Relaxed point defects in NdPt4In (F-43m)

Each is one defect in a periodic cell, named by the atoms that it adds and removes. Nearby atoms may have rearranged, and its site needn't be the most stable one. Unless it was free, the lattice is the bulk crystal's, which may come from another functional.

One interstitial H atom (HIn2Nd2Pt8), relaxed in r2SCAN with the lattice free:
13
Lattice="-3.8855 -0.049 3.8355 0 -7.6828 0.0978 -0.0001 15.2677 7.4754" pbc="T T T"
Pt -1.087 -4.715 1.167
In -1.571 -1.941 1.93
Pt -1.087 0.834 2.693
Pt -0.928 6.587 4.455
Pt -2.803 -3.131 5.014
In -1.896 1.852 5.716
H -0.04 5.693 5.668
Pt -2.803 6.835 6.419
Pt -0.928 4.799 6.881
Nd -3.852 3.715 7.701
Pt -3.051 8.649 8.37
Pt -3.051 10.323 10.538
Nd -3.852 7.574 11.305
